Relaxed structures from a DFT study of these cases:
- MoCl5 adsorbed on a full inhibitor layer of acetone (bound by acetone → C3H5O* + ½ H2; 4.6 per nm²) on bare Mo(110)
- the reaction [C3H5O]* + MoCl5 → Cl* + [C3H5O]MoCl4* at a full inhibitor layer of acetone (bound by acetone → C3H5O* + ½ H2; 4.6 per nm²) on bare Mo(110)
- the reaction MoCl5 → MoCl4* + Cl* at a full inhibitor layer of acetone (bound by acetone → C3H5O* + ½ H2; 4.6 per nm²) on bare Mo(110)
- MoCl5 adsorbed on a full inhibitor layer of acetone (bound by acetone → C3H5O* + ½ H2; 4.6 per nm²), less one molecule per cell, on bare Mo(110)
- the reaction MoCl5 → MoCl4* + Cl* at a full inhibitor layer of acetone (bound by acetone → C3H5O* + ½ H2; 4.6 per nm²), less one molecule per cell, on bare Mo(110)

They can include metastable forms and reference structures, such as a clean host or a free molecule. Learned potentials proposed many of the starting structures, and made any amorphous part.

A slab (C18Cl5H30Mo89O6, net moment 2.5 μB), relaxed in r2SCAN+rVV10 with the first 44 atoms held:
148
Lattice="12.9631 0 0 -6.1003 11.8623 0 0 0 27.5" pbc="T T F"
Mo 6.482 0 6
Mo 9.15 0.539 6
Mo 11.819 1.078 6
Mo 1.525 1.618 6
Mo 4.194 2.157 6
Mo 6.863 2.696 6
Mo 9.532 3.235 6
Mo -0.762 3.774 6
Mo 1.906 4.314 6
Mo 4.575 4.853 6
Mo 7.244 5.392 6
Mo -3.05 5.931 6
Mo -0.381 6.47 6
Mo 2.288 7.01 6
Mo 4.957 7.549 6
Mo 7.625 8.088 6
Mo -2.669 8.627 6
Mo 0 9.166 6
Mo 2.669 9.706 6
Mo 5.338 10.245 6
Mo -4.957 10.784 6
Mo -2.288 11.323 6
Mo 0 0 8.223
Mo 2.669 0.539 8.223
Mo 5.338 1.078 8.223
Mo 8.007 1.618 8.223
Mo 10.676 2.157 8.223
Mo 0.381 2.696 8.223
Mo 3.05 3.235 8.223
Mo 5.719 3.774 8.223
Mo 8.388 4.314 8.223
Mo -1.906 4.853 8.223
Mo 0.763 5.392 8.223
Mo 3.431 5.931 8.223
Mo 6.1 6.47 8.223
Mo 8.769 7.01 8.223
Mo -1.525 7.549 8.223
Mo 1.144 8.088 8.223
Mo 3.813 8.627 8.223
Mo 6.482 9.166 8.223
Mo -3.813 9.706 8.223
Mo -1.144 10.245 8.223
Mo 1.525 10.784 8.223
Mo 4.194 11.323 8.223
Mo 11.817 1.091 10.374
Mo 4.202 2.145 10.444
Mo 9.536 3.229 10.442
Mo 1.895 4.302 10.441
Mo 7.231 5.403 10.439
Mo 2.287 6.988 10.447
Mo 4.948 7.557 10.413
Mo -2.685 8.621 10.422
Mo 5.338 10.23 10.449
Mo -2.287 11.338 10.446
Mo 6.508 0.004 10.458
Mo 9.133 0.524 10.458
Mo 1.509 1.633 10.505
Mo 6.875 2.727 10.459
Mo -0.757 3.79 10.459
Mo 4.575 4.843 10.494
Mo 9.911 5.931 10.475
Mo -0.4 6.474 10.472
Mo 7.616 8.097 10.468
Mo 0.008 9.15 10.478
Mo 2.653 9.69 10.474
Mo -4.92 10.801 10.488
Mo 5.434 1.141 12.543
Mo 10.698 2.151 12.518
Mo -1.093 10.165 12.527
Mo 4.258 11.333 12.527
Mo 3.428 6.07 12.586
Mo 8.825 7.162 12.587
Mo 3.768 8.636 12.62
Mo 6.496 9.155 12.608
Mo 6.768 11.832 12.599
Mo 8.05 1.644 12.702
Mo 0.325 2.568 12.679
Mo 5.621 3.789 12.675
Mo 8.412 4.29 12.715
Mo -1.962 4.869 12.664
Mo 0.736 5.322 12.668
Mo 6.045 6.513 12.685
Mo -1.519 7.514 12.7
Mo 1.107 8.016 12.654
Mo -3.835 9.772 12.668
Mo 1.495 10.75 12.739
Mo 2.86 0.564 12.804
Mo 3.091 3.154 12.752
O 1.47 3.756 14.077
O 6.809 4.948 14.076
O 4.367 0.749 14.336
O 9.533 1.777 14.274
O -4.055 11.14 14.309
C 7.317 7.244 14.425
O -0.293 7.862 14.375
C 2.003 6.023 14.489
C -0.08 10.239 14.525
C 0.197 0.855 14.61
C 4.305 3.138 14.613
C 9.642 4.184 14.592
H 3.095 5.765 14.625
H 8.426 7.017 14.587
C -0.924 9.058 14.644
Cl 3.385 10.297 14.575
C -5.417 11.311 14.637
C 8.894 2.924 14.679
H 10.743 4.02 14.698
C 6.418 6.141 14.738
C 3.649 1.829 14.771
H 5.39 3.035 14.805
C 1.081 4.938 14.752
H 0.949 9.987 14.832
H 0.938 1.582 14.936
H 7.072 8.127 15.013
H 1.793 6.916 15.075
H -0.447 11.094 15.081
H 12.228 0.952 15.166
H 3.884 3.874 15.294
H 9.31 4.933 15.31
H 7.319 1.817 15.646
H -2.6 8.132 15.628
C 7.954 2.688 15.827
C -1.927 8.983 15.758
H -2.516 9.9 15.803
H 6.102 10.221 15.841
C 7.161 10.482 15.839
H -0.426 3.931 15.883
H 7.769 9.578 15.881
H 7.329 3.559 16.014
C 0.272 4.764 15.988
H 4.914 5.293 16.029
C 5.711 6.032 16.043
C 2.972 1.602 16.1
H 2.495 0.629 16.162
H -0.288 5.678 16.19
H 2.248 2.387 16.322
H 5.266 6.996 16.293
H 8.544 2.475 16.725
H -1.39 8.865 16.707
H 6.41 5.765 16.846
H -5.607 11.047 16.757
H 3.752 1.648 16.869
H 0.915 4.566 16.854
Cl 2.845 8.266 17.228
Cl 10.556 0.431 17.372
Cl 0.967 11.39 17.541
Mo 3.044 10.513 17.818
Cl 3.338 10.275 20.041

A slab (C18Cl5H30Mo89O6, net moment 1 μB), relaxed in r2SCAN+rVV10 with the first 44 atoms held:
148
Lattice="12.9631 0 0 -6.1003 11.8623 0 0 0 27.5" pbc="T T F"
Mo 6.482 0 6
Mo 9.15 0.539 6
Mo 11.819 1.078 6
Mo 1.525 1.618 6
Mo 4.194 2.157 6
Mo 6.863 2.696 6
Mo 9.532 3.235 6
Mo -0.762 3.774 6
Mo 1.906 4.314 6
Mo 4.575 4.853 6
Mo 7.244 5.392 6
Mo -3.05 5.931 6
Mo -0.381 6.47 6
Mo 2.288 7.01 6
Mo 4.957 7.549 6
Mo 7.625 8.088 6
Mo -2.669 8.627 6
Mo 0 9.166 6
Mo 2.669 9.706 6
Mo 5.338 10.245 6
Mo -4.957 10.784 6
Mo -2.288 11.323 6
Mo 0 0 8.223
Mo 2.669 0.539 8.223
Mo 5.338 1.078 8.223
Mo 8.007 1.618 8.223
Mo 10.676 2.157 8.223
Mo 0.381 2.696 8.223
Mo 3.05 3.235 8.223
Mo 5.719 3.774 8.223
Mo 8.388 4.314 8.223
Mo -1.906 4.853 8.223
Mo 0.763 5.392 8.223
Mo 3.431 5.931 8.223
Mo 6.1 6.47 8.223
Mo 8.769 7.01 8.223
Mo -1.525 7.549 8.223
Mo 1.144 8.088 8.223
Mo 3.813 8.627 8.223
Mo 6.482 9.166 8.223
Mo -3.813 9.706 8.223
Mo -1.144 10.245 8.223
Mo 1.525 10.784 8.223
Mo 4.194 11.323 8.223
Mo 6.477 0.025 10.42
Mo 11.81 1.062 10.425
Mo 4.184 2.163 10.444
Mo 7.238 5.392 10.427
Mo 4.969 7.552 10.419
Mo -2.658 8.62 10.425
Mo 0.006 9.154 10.434
Mo 2.67 9.696 10.418
Mo 9.138 0.527 10.485
Mo 1.496 1.607 10.481
Mo 6.877 2.716 10.48
Mo 9.535 3.215 10.459
Mo -0.764 3.769 10.471
Mo 1.879 4.32 10.45
Mo 4.577 4.859 10.47
Mo 9.913 5.918 10.461
Mo -0.378 6.455 10.46
Mo 2.303 7.02 10.457
Mo 7.633 8.11 10.469
Mo 5.336 10.23 10.478
Mo -4.932 10.797 10.467
Mo -2.304 11.319 10.467
Mo 5.376 1.101 12.549
Mo 10.648 2.125 12.538
Mo 8.787 7.149 12.544
Mo -1.185 10.192 12.53
Mo 3.08 3.198 12.627
Mo 5.65 3.763 12.647
Mo 0.804 5.41 12.58
Mo 3.385 5.938 12.566
Mo -1.56 7.537 12.613
Mo 6.476 9.097 12.58
Mo 1.48 10.757 12.598
Mo 2.794 0.651 12.746
Mo 0.334 2.677 12.684
Mo 8.436 4.289 12.695
Mo -1.952 4.851 12.661
Mo 6.095 6.461 12.668
Mo 1.118 8.126 12.691
Mo 3.813 8.569 12.683
Mo -3.785 9.733 12.749
Mo 4.189 11.184 12.691
Mo 6.804 11.853 12.685
Mo 8.091 1.599 12.781
O 6.826 4.893 14.04
O -4.451 11.392 14.079
O -0.078 4.381 14.215
O 4.219 0.814 14.319
O 9.571 2.008 14.358
C 4.237 3.21 14.532
C 7.294 7.175 14.459
H -1.092 9.811 14.531
C 0.054 1.234 14.609
C 9.649 4.388 14.577
H 8.381 6.96 14.61
C 3.551 1.933 14.74
H 5.327 3.081 14.713
H 10.734 4.221 14.685
O -2.082 7.392 14.688
C -2.216 9.742 14.661
Cl 7.165 0.101 14.752
H 0.854 1.962 14.82
C 8.932 3.141 14.757
C 6.409 6.05 14.752
C -5.658 11.693 14.76
Mo 2.407 9.797 14.852
H 7.028 8.066 15.033
H 2.169 5.394 15.131
Cl 0.769 8.022 15.105
Cl 3.961 7.997 15.064
Cl 4.243 11.294 15.132
H 12.11 1.444 15.17
H 3.847 3.984 15.187
H 9.338 5.197 15.234
C -2.464 8.47 15.26
H -2.533 10.595 15.255
C 0.295 4.518 15.54
H 7.007 2.727 15.74
H 6.96 9.841 15.825
C 1.479 5.027 15.882
C 8.047 2.956 15.968
C 7.139 10.901 16.017
H 2.329 0.802 16.125
C 2.889 1.73 16.077
H 4.785 5.406 16.056
C 5.795 5.809 16.095
H 2.24 2.567 16.334
H -1.202 3.161 16.308
H 8.445 2.117 16.544
H 8.072 3.851 16.587
C -0.728 4.113 16.551
H -1.515 4.87 16.615
H 5.753 6.745 16.648
C -3.097 8.337 16.606
H -4.909 10.991 16.615
H 6.313 11.273 16.614
H 6.417 5.111 16.662
H -3.583 7.367 16.72
H 3.691 1.678 16.824
H -3.805 9.14 16.802
H 1.739 5.153 16.924
Cl 2.114 10.019 17.259
H -2.302 8.409 17.356
H -0.263 4.032 17.532

A slab (C18H30Mo88O6), relaxed in r2SCAN+rVV10 with the first 44 atoms held:
142
Lattice="12.9631 0 0 -6.1003 11.8623 0 0 0 25" pbc="T T F"
Mo 6.482 0 6
Mo 9.15 0.539 6
Mo 11.819 1.078 6
Mo 1.525 1.618 6
Mo 4.194 2.157 6
Mo 6.863 2.696 6
Mo 9.532 3.235 6
Mo -0.762 3.774 6
Mo 1.906 4.314 6
Mo 4.575 4.853 6
Mo 7.244 5.392 6
Mo -3.05 5.931 6
Mo -0.381 6.47 6
Mo 2.288 7.01 6
Mo 4.957 7.549 6
Mo 7.625 8.088 6
Mo -2.669 8.627 6
Mo 0 9.166 6
Mo 2.669 9.706 6
Mo 5.338 10.245 6
Mo -4.957 10.784 6
Mo -2.288 11.323 6
Mo 0 0 8.223
Mo 2.669 0.539 8.223
Mo 5.338 1.078 8.223
Mo 8.007 1.618 8.223
Mo 10.676 2.157 8.223
Mo 0.381 2.696 8.223
Mo 3.05 3.235 8.223
Mo 5.719 3.774 8.223
Mo 8.388 4.314 8.223
Mo -1.906 4.853 8.223
Mo 0.763 5.392 8.223
Mo 3.431 5.931 8.223
Mo 6.1 6.47 8.223
Mo 8.769 7.01 8.223
Mo -1.525 7.549 8.223
Mo 1.144 8.088 8.223
Mo 3.813 8.627 8.223
Mo 6.482 9.166 8.223
Mo -3.813 9.706 8.223
Mo -1.144 10.245 8.223
Mo 1.525 10.784 8.223
Mo 4.194 11.323 8.223
Mo 6.498 0.003 10.443
Mo 11.821 1.084 10.404
Mo 1.881 4.312 10.444
Mo 7.235 5.395 10.429
Mo 2.288 7.007 10.436
Mo 4.955 7.567 10.422
Mo -2.666 8.62 10.442
Mo -0.002 9.135 10.447
Mo 2.663 9.698 10.43
Mo 9.144 0.53 10.456
Mo 1.506 1.612 10.477
Mo 4.188 2.148 10.451
Mo 6.864 2.715 10.474
Mo 9.531 3.225 10.461
Mo -0.764 3.778 10.477
Mo 4.578 4.858 10.468
Mo 9.911 5.919 10.478
Mo -0.399 6.444 10.468
Mo 7.63 8.112 10.475
Mo 5.345 10.255 10.474
Mo -4.913 10.797 10.476
Mo -2.299 11.315 10.489
Mo 10.676 2.096 12.525
Mo 12.898 0.024 12.648
Mo 5.416 1.106 12.606
Mo 3.079 3.194 12.622
Mo 0.806 5.414 12.575
Mo 3.405 5.966 12.554
Mo 8.788 7.151 12.554
Mo 1.139 8.095 12.562
Mo 3.787 8.588 12.584
Mo 6.434 9.108 12.592
Mo -1.128 10.213 12.575
Mo 1.536 10.738 12.574
Mo 4.162 11.218 12.553
Mo 8.047 1.578 12.719
Mo 0.325 2.67 12.665
Mo 5.636 3.769 12.655
Mo 8.449 4.256 12.715
Mo -1.97 4.832 12.724
Mo 6.076 6.487 12.694
Mo -1.527 7.522 12.673
Mo 2.77 0.656 12.798
Mo -3.761 9.723 12.784
O 6.805 4.894 14.084
O -0.138 4.479 14.237
O -4.55 11.388 14.154
O 9.509 1.708 14.303
O 4.222 0.846 14.363
C 4.184 3.249 14.545
C 7.34 7.167 14.46
C -0.068 1.257 14.589
C 8.807 2.852 14.649
C 9.584 4.109 14.629
H 8.426 6.881 14.582
H -1.047 10.038 14.574
C 3.496 1.96 14.727
C 6.403 6.086 14.74
C -2.169 9.836 14.682
C -5.828 11.694 14.713
H 5.256 3.145 14.803
H 10.647 3.902 14.809
O -1.679 7.54 14.776
H 0.727 1.953 14.891
H 1.925 5.954 15.009
H 11.953 1.468 15.092
H 3.725 4.031 15.149
H 7.146 8.059 15.054
H 9.225 4.859 15.336
C -2.3 8.548 15.27
H -2.601 10.653 15.252
C 0.245 4.762 15.524
H 7.223 1.734 15.6
H 6.859 9.809 15.697
C 7.861 2.601 15.796
C 1.324 5.504 15.797
C 6.731 10.875 15.89
H 7.233 3.469 15.987
H 4.803 5.325 15.975
C 5.663 5.986 16.03
H 2.229 0.85 16.102
C 2.8 1.774 16.053
H 5.676 11.049 16.107
H 2.149 2.621 16.278
H 5.305 6.982 16.296
H -0.882 3.164 16.428
C -3.064 8.335 16.539
C -0.639 4.215 16.598
H -1.579 4.771 16.636
H -3.497 7.335 16.575
H 8.45 2.39 16.698
H -3.841 9.088 16.668
H 3.578 1.735 16.827
H 6.32 5.635 16.838
H 1.592 5.714 16.823
H -5.647 11.138 16.782
H -2.367 8.427 17.381
H -0.15 4.31 17.566

A slab (C18H30Mo88O6), relaxed in r2SCAN+rVV10 with the first 44 atoms held:
142
Lattice="12.9631 0 0 -6.1003 11.8623 0 0 0 25" pbc="T T F"
Mo 6.482 0 6
Mo 9.15 0.539 6
Mo 11.819 1.078 6
Mo 1.525 1.618 6
Mo 4.194 2.157 6
Mo 6.863 2.696 6
Mo 9.532 3.235 6
Mo -0.762 3.774 6
Mo 1.906 4.314 6
Mo 4.575 4.853 6
Mo 7.244 5.392 6
Mo -3.05 5.931 6
Mo -0.381 6.47 6
Mo 2.288 7.01 6
Mo 4.957 7.549 6
Mo 7.625 8.088 6
Mo -2.669 8.627 6
Mo 0 9.166 6
Mo 2.669 9.706 6
Mo 5.338 10.245 6
Mo -4.957 10.784 6
Mo -2.288 11.323 6
Mo 0 0 8.223
Mo 2.669 0.539 8.223
Mo 5.338 1.078 8.223
Mo 8.007 1.618 8.223
Mo 10.676 2.157 8.223
Mo 0.381 2.696 8.223
Mo 3.05 3.235 8.223
Mo 5.719 3.774 8.223
Mo 8.388 4.314 8.223
Mo -1.906 4.853 8.223
Mo 0.763 5.392 8.223
Mo 3.431 5.931 8.223
Mo 6.1 6.47 8.223
Mo 8.769 7.01 8.223
Mo -1.525 7.549 8.223
Mo 1.144 8.088 8.223
Mo 3.813 8.627 8.223
Mo 6.482 9.166 8.223
Mo -3.813 9.706 8.223
Mo -1.144 10.245 8.223
Mo 1.525 10.784 8.223
Mo 4.194 11.323 8.223
Mo 6.508 0.009 10.448
Mo 9.14 0.53 10.449
Mo 11.817 1.086 10.39
Mo 9.534 3.229 10.446
Mo 1.897 4.301 10.441
Mo 7.235 5.408 10.441
Mo 2.284 6.982 10.443
Mo 4.952 7.569 10.424
Mo -2.674 8.619 10.429
Mo 2.657 9.689 10.449
Mo -2.287 11.337 10.447
Mo 1.51 1.632 10.508
Mo 4.201 2.145 10.45
Mo 6.878 2.728 10.461
Mo -0.756 3.792 10.461
Mo 4.579 4.844 10.491
Mo 9.912 5.93 10.477
Mo -0.397 6.476 10.475
Mo 7.625 8.099 10.475
Mo 0.003 9.144 10.479
Mo 5.336 10.242 10.452
Mo -4.918 10.796 10.498
Mo 5.436 1.148 12.54
Mo 10.713 2.15 12.506
Mo -1.11 10.19 12.54
Mo 3.429 6.051 12.574
Mo 8.825 7.172 12.591
Mo 1.155 8.048 12.648
Mo 3.805 8.665 12.573
Mo 1.53 10.775 12.649
Mo 4.159 11.262 12.551
Mo 6.767 11.833 12.589
Mo 8.069 1.621 12.717
Mo 0.33 2.573 12.676
Mo 5.628 3.792 12.676
Mo 8.422 4.278 12.715
Mo -1.957 4.885 12.665
Mo 0.735 5.327 12.673
Mo 6.048 6.513 12.687
Mo -1.498 7.509 12.688
Mo 6.463 9.165 12.651
Mo -3.815 9.778 12.677
Mo 2.85 0.554 12.816
Mo 3.1 3.155 12.755
O 1.475 3.748 14.089
O 6.814 4.939 14.091
O 4.364 0.735 14.336
O 9.57 1.763 14.278
O -0.245 7.984 14.35
O -4.092 11.138 14.329
C 7.32 7.244 14.427
C 2.002 6.018 14.496
C 0.097 10.351 14.497
C 0.169 0.879 14.598
C 4.311 3.129 14.616
C 9.644 4.178 14.591
H 3.091 5.759 14.636
H 8.425 7.019 14.607
H 1.185 10.076 14.637
C -5.461 11.321 14.63
C 8.896 2.909 14.656
H 10.742 4.019 14.708
C 1.07 4.934 14.746
C 6.407 6.141 14.731
C -0.778 9.218 14.668
C 3.633 1.823 14.753
H 5.391 3.015 14.822
H 0.915 1.59 14.943
H 7.067 8.13 15.008
H 12.195 0.989 15.144
H 1.776 6.918 15.065
H -0.185 11.228 15.071
H 3.886 3.865 15.295
H 9.299 4.922 15.309
H -2.52 8.397 15.613
H 7.357 1.777 15.655
C 7.976 2.662 15.824
C -1.783 9.186 15.781
H -0.44 3.927 15.868
H 7.638 9.588 15.904
H -2.306 10.14 15.85
H 6.026 10.346 15.883
C 7.1 10.534 15.857
H 7.328 3.519 16.002
C 0.261 4.755 15.983
H 4.908 5.298 16.029
C 5.713 6.028 16.044
H 2.477 0.63 16.148
C 2.961 1.601 16.087
H -0.301 5.668 16.187
H 2.238 2.389 16.305
H 5.286 7 16.299
H 8.579 2.487 16.724
H -1.273 8.989 16.733
H 6.416 5.75 16.84
H -5.593 11.098 16.759
H 3.74 1.647 16.858
H 0.901 4.545 16.851

A slab (C18Cl5H30Mo89O6, net moment 1.1 μB), relaxed in r2SCAN+rVV10 with the first 44 atoms held:
148
Lattice="12.9631 0 0 -6.1003 11.8623 0 0 0 27.5" pbc="T T F"
Mo 6.482 0 6
Mo 9.15 0.539 6
Mo 11.819 1.078 6
Mo 1.525 1.618 6
Mo 4.194 2.157 6
Mo 6.863 2.696 6
Mo 9.532 3.235 6
Mo -0.762 3.774 6
Mo 1.906 4.314 6
Mo 4.575 4.853 6
Mo 7.244 5.392 6
Mo -3.05 5.931 6
Mo -0.381 6.47 6
Mo 2.288 7.01 6
Mo 4.957 7.549 6
Mo 7.625 8.088 6
Mo -2.669 8.627 6
Mo 0 9.166 6
Mo 2.669 9.706 6
Mo 5.338 10.245 6
Mo -4.957 10.784 6
Mo -2.288 11.323 6
Mo 0 0 8.223
Mo 2.669 0.539 8.223
Mo 5.338 1.078 8.223
Mo 8.007 1.618 8.223
Mo 10.676 2.157 8.223
Mo 0.381 2.696 8.223
Mo 3.05 3.235 8.223
Mo 5.719 3.774 8.223
Mo 8.388 4.314 8.223
Mo -1.906 4.853 8.223
Mo 0.763 5.392 8.223
Mo 3.431 5.931 8.223
Mo 6.1 6.47 8.223
Mo 8.769 7.01 8.223
Mo -1.525 7.549 8.223
Mo 1.144 8.088 8.223
Mo 3.813 8.627 8.223
Mo 6.482 9.166 8.223
Mo -3.813 9.706 8.223
Mo -1.144 10.245 8.223
Mo 1.525 10.784 8.223
Mo 4.194 11.323 8.223
Mo 6.485 0.022 10.416
Mo 11.825 1.084 10.39
Mo 9.534 3.228 10.431
Mo 4.582 4.851 10.448
Mo 7.234 5.403 10.431
Mo 4.955 7.562 10.426
Mo -2.658 8.624 10.415
Mo 2.667 9.694 10.45
Mo 9.147 0.545 10.468
Mo 1.503 1.601 10.473
Mo 4.181 2.16 10.452
Mo 6.883 2.718 10.47
Mo -0.757 3.777 10.459
Mo 1.861 4.304 10.494
Mo -3.052 5.935 10.455
Mo -0.362 6.478 10.506
Mo 2.293 7.003 10.523
Mo 7.622 8.09 10.454
Mo 0.018 9.157 10.464
Mo 5.325 10.212 10.455
Mo -4.924 10.788 10.467
Mo -2.277 11.329 10.454
Mo 5.402 1.103 12.541
Mo 10.657 2.192 12.523
Mo -1.162 10.2 12.539
Mo 3.091 3.164 12.593
Mo 5.639 3.785 12.636
Mo -1.964 4.935 12.586
Mo 3.418 5.985 12.573
Mo 6.055 6.5 12.642
Mo 8.818 7.179 12.58
Mo -1.513 7.492 12.637
Mo 6.518 9.206 12.624
Mo -3.826 9.749 12.625
Mo 1.528 10.762 12.636
Mo 4.223 11.287 12.628
Mo 6.791 11.842 12.556
Mo 8.084 1.624 12.723
Mo 8.393 4.307 12.677
Mo 0.735 5.244 12.748
Mo 3.875 8.658 12.737
Mo 2.856 0.542 12.766
Mo 0.297 2.633 12.775
Mo 1.155 8.16 12.85
O 6.804 4.925 14.005
O 4.288 0.908 14.337
O 9.568 2.187 14.323
O -3.923 11.072 14.286
C 7.285 7.2 14.433
C 0.351 0.751 14.542
C 4.225 3.295 14.508
O 0.291 3.914 14.499
C 9.73 4.559 14.544
O -0.462 7.853 14.459
H -2.119 4.468 14.613
Cl 2.034 6.342 14.553
H 8.396 7.041 14.599
C -5.281 11.201 14.585
C 3.588 2.005 14.744
H 5.317 3.193 14.701
C 6.403 6.078 14.724
H -0.345 10.471 14.654
Cl 7.306 0.278 14.806
C 9.033 3.337 14.787
H 1.116 1.456 14.851
C -1.307 10.018 14.884
Mo 2.564 10.022 14.872
H 7 8.08 15.006
H 12.411 0.865 15.12
H 3.811 4.088 15.127
C -1.304 8.665 15.088
Cl 4.33 11.544 15.112
H 9.412 5.374 15.186
Cl 4.292 8.418 15.163
H -2.015 10.633 15.416
H 7.155 2.786 15.759
C -0.194 4.098 15.76
H -2.416 6.986 15.834
H 7.927 9.482 15.842
C 7.365 10.416 15.838
H 11.467 2.4 15.898
H 4.612 5.786 15.93
H -0.009 6.222 15.873
C 8.141 3.191 15.986
C 5.695 5.834 16.025
H 6.306 10.205 15.959
C 2.939 1.826 16.093
C -2.188 8.017 16.098
H 2.458 0.856 16.201
H -3.099 8.596 16.245
H 2.229 2.627 16.302
C -0.289 5.3 16.347
C -0.712 2.89 16.481
H 8.022 4.151 16.483
H 6.04 4.895 16.461
H 0.062 2.151 16.685
H 8.626 2.495 16.679
H 5.924 6.637 16.726
Cl 1.369 9.183 16.699
H -5.265 10.994 16.709
H 3.738 1.886 16.842
H -1.636 8.005 17.045
H -1.14 3.203 17.432
H -0.685 5.347 17.352
